Relaxed surfaces of NiGe2 (Cmce)

Miller indices refer to the conventional cell with roughly a = 10.8 Å, b = 5.7 Å, c = 5.7 Å. A slab's termination, or an adsorbate's site, needn't be the most stable one. Unless it was free, the lattice is the bulk crystal's, which may come from another functional.

A (110) slab with CO2H added as an adsorbate (1 C, 16 Ge, 1 H, 8 Ni and 2 O atoms), relaxed in RPBE with the first 14 atoms held:
28
Lattice="5.8492 0 0 0 6.2491 0 0 0 23.3348" pbc="T T F"
Ge 4.583 2.208 5.67
Ni 2.934 0.574 6.366
Ge 1.395 4.938 6.525
Ge 4.492 4.935 6.516
Ge 0.862 1.594 7.097
Ni 2.872 3.049 7.244
Ge 4.016 1.124 8.376
Ni 0.054 5.811 8.596
Ge 1.486 3.84 9.109
Ge 4.407 3.839 9.121
Ge 2.06 0.333 9.847
Ni 0.08 1.878 9.759
Ge 4.985 6.083 10.988
Ni 3.004 4.538 11.076
Ge 1.513 2.561 11.7
Ge 4.423 2.559 11.705
Ni 2.998 0.585 12.242
Ge 1.077 5.309 12.512
Ni 5.845 3.308 13.562
Ge 3.874 4.794 13.69
Ge 1.593 1.383 14.31
Ge 4.379 1.418 14.282
Ni 0.06 5.721 14.765
Ge 1.779 4.052 15.095
C 5.513 5.914 16.653
O 4.693 5.232 17.242
O 0.393 0.638 17.304
H 0.096 0.626 18.24

A (110) slab with CO2H added as an adsorbate (1 C, 16 Ge, 1 H, 8 Ni and 2 O atoms), relaxed in RPBE with the first 14 atoms held:
28
Lattice="5.8492 0 0 0 6.2491 0 0 0 23.3348" pbc="T T F"
Ge 4.583 2.208 5.67
Ni 2.934 0.574 6.366
Ge 1.395 4.938 6.525
Ge 4.492 4.935 6.516
Ge 0.862 1.594 7.097
Ni 2.872 3.049 7.244
Ge 4.016 1.124 8.376
Ni 0.054 5.811 8.596
Ge 1.486 3.84 9.109
Ge 4.407 3.839 9.121
Ge 2.06 0.333 9.847
Ni 0.08 1.878 9.759
Ge 4.985 6.083 10.988
Ni 3.004 4.538 11.076
Ge 1.515 2.545 11.708
Ge 4.452 2.567 11.741
Ni 3.004 0.575 12.278
Ge 1.072 5.308 12.39
Ni 0.039 3.334 13.594
Ge 3.902 4.817 13.751
Ge 1.68 1.375 14.341
Ge 4.459 1.408 14.311
Ni 0.153 5.75 14.518
Ge 1.809 4.064 15.085
C 2.104 3.706 17.111
O 3.278 4.264 17.526
O 1.338 3.103 17.833
H 3.372 4.063 18.483

A (110) slab with CO2H added as an adsorbate (1 C, 16 Ge, 1 H, 8 Ni and 2 O atoms), relaxed in RPBE with the first 14 atoms held:
28
Lattice="5.8492 0 0 0 6.2491 0 0 0 23.3348" pbc="T T F"
Ge 4.583 2.208 5.67
Ni 2.934 0.574 6.366
Ge 1.395 4.938 6.525
Ge 4.492 4.935 6.516
Ge 0.862 1.594 7.097
Ni 2.872 3.049 7.244
Ge 4.016 1.124 8.376
Ni 0.054 5.811 8.596
Ge 1.486 3.84 9.109
Ge 4.407 3.839 9.121
Ge 2.06 0.333 9.847
Ni 0.08 1.878 9.759
Ge 4.985 6.083 10.988
Ni 3.004 4.538 11.076
Ge 1.548 2.529 11.691
Ge 4.447 2.54 11.731
Ni 3.022 0.557 12.301
Ge 1.051 5.316 12.459
Ni 0.063 3.279 13.538
Ge 4.033 4.872 13.73
Ge 1.678 1.277 14.319
Ge 4.513 1.357 14.317
Ni 0.242 5.627 14.775
Ge 1.936 3.879 14.96
C 0.485 5.123 16.623
O 1.368 4.237 16.928
H 5.049 0.012 17.397
O 5.694 5.6 17.708

A (311) slab (24 Ge and 12 Ni atoms), relaxed in RPBE:
36
Lattice="8.2741 0 0 -2.0655 8.3065 0 0 0 21.1918" pbc="T T F"
Ge 6.209 6.995 6.979
Ge 6.196 2.33 7.141
Ge 2.073 2.373 7.195
Ni -0.056 8.179 7.629
Ni 4.203 8.165 7.655
Ge 0.696 5.801 7.804
Ge 3.474 5.806 7.799
Ni -0.006 3.441 8.275
Ni 4.145 3.434 8.285
Ge 4.141 0.859 8.384
Ge -0.005 0.991 8.532
Ge 6.207 4.81 8.46
Ge 2.067 3.655 9.681
Ge 0.018 7.6 9.95
Ge 4.119 7.603 9.999
Ni 0.012 5.061 10.244
Ni 4.115 5.074 10.248
Ge 4.911 2.669 10.528
Ge 7.494 2.741 10.664
Ni 0.016 0.336 10.944
Ni 4.119 0.349 10.948
Ge 2.047 6.117 11.242
Ge 6.221 6.113 11.193
Ge 2.064 1.755 11.511
Ge 6.198 0.6 12.732
Ge 4.136 4.419 12.659
Ge -0.01 4.551 12.807
Ni -0.014 1.976 12.907
Ni 4.137 1.969 12.917
Ge -1.408 7.91 13.393
Ge 1.369 7.916 13.388
Ni 6.137 5.552 13.537
Ni 2.122 5.538 13.563
Ge 2.058 3.037 13.997
Ge 6.209 3.081 14.051
Ge 4.13 6.721 14.212

A (311) slab with CO added as an adsorbate (1 C, 24 Ge, 12 Ni and 1 O atoms), relaxed in RPBE with the first 19 atoms held:
38
Lattice="8.2741 0 0 -2.0655 8.3065 0 0 0 21.1918" pbc="T T F"
Ge 6.209 6.995 5.729
Ge 6.196 2.33 5.891
Ge 2.073 2.373 5.945
Ni -0.056 8.179 6.379
Ni 4.203 8.165 6.405
Ge 3.474 5.806 6.549
Ge 0.696 5.801 6.554
Ni -0.006 3.441 7.025
Ni 4.145 3.434 7.035
Ge 4.141 0.859 7.134
Ge 6.207 4.81 7.21
Ge -0.005 0.991 7.282
Ge 2.067 3.655 8.431
Ge 0.018 7.6 8.7
Ge 4.119 7.603 8.749
Ni 0.012 5.061 8.994
Ni 4.115 5.074 8.998
Ge 4.911 2.669 9.278
Ge 7.494 2.741 9.414
Ni 4.124 0.333 9.688
Ni 0.018 0.351 9.687
Ge 6.212 6.113 9.912
Ge 2.046 6.068 10.136
Ge 2.064 1.748 10.219
Ge 6.187 0.623 11.436
Ge 4.069 4.461 11.443
Ge -0.006 4.54 11.54
Ni 4.133 2.001 11.625
Ni -0.002 1.985 11.657
Ge -1.384 7.904 12.096
Ge 1.294 7.983 12.101
Ni 6.136 5.536 12.235
Ni 2.027 5.611 12.63
Ge 2.073 2.898 12.76
Ge 6.209 3.072 12.798
Ge 4.216 6.781 12.925
C 1.614 5.581 14.376
O 1.345 5.584 15.502

A (311) slab with CO2H added as an adsorbate (1 C, 24 Ge, 1 H, 12 Ni and 2 O atoms), relaxed in RPBE with the first 19 atoms held:
40
Lattice="8.2741 0 0 -2.0655 8.3065 0 0 0 21.1918" pbc="T T F"
Ge 6.209 6.995 5.729
Ge 6.196 2.33 5.891
Ge 2.073 2.373 5.945
Ni -0.056 8.179 6.379
Ni 4.203 8.165 6.405
Ge 3.474 5.806 6.549
Ge 0.696 5.801 6.554
Ni -0.006 3.441 7.025
Ni 4.145 3.434 7.035
Ge 4.141 0.859 7.134
Ge 6.207 4.81 7.21
Ge -0.005 0.991 7.282
Ge 2.067 3.655 8.431
Ge 0.018 7.6 8.7
Ge 4.119 7.603 8.749
Ni 0.012 5.061 8.994
Ni 4.115 5.074 8.998
Ge 4.911 2.669 9.278
Ge 7.494 2.741 9.414
Ni 0.012 0.342 9.7
Ni 4.096 0.366 9.695
Ge 2.056 6.13 9.972
Ge 6.217 6.095 10.03
Ge 2.067 1.771 10.278
Ge 6.21 0.429 11.399
Ge 4.142 4.484 11.417
Ge 0.002 4.58 11.513
Ni -0.033 1.973 11.671
Ni 4.168 1.97 11.677
Ge -1.355 7.943 12.131
Ge 1.355 7.919 12.117
Ni 2.104 5.52 12.295
Ge 6.213 2.982 12.548
Ni 6.201 5.575 12.481
Ge 2.057 3.016 12.758
Ge 4.069 6.705 13.062
C 6.427 4.907 14.276
O 6.358 3.644 14.498
H -1.593 6.554 15.149
O 6.667 5.613 15.401
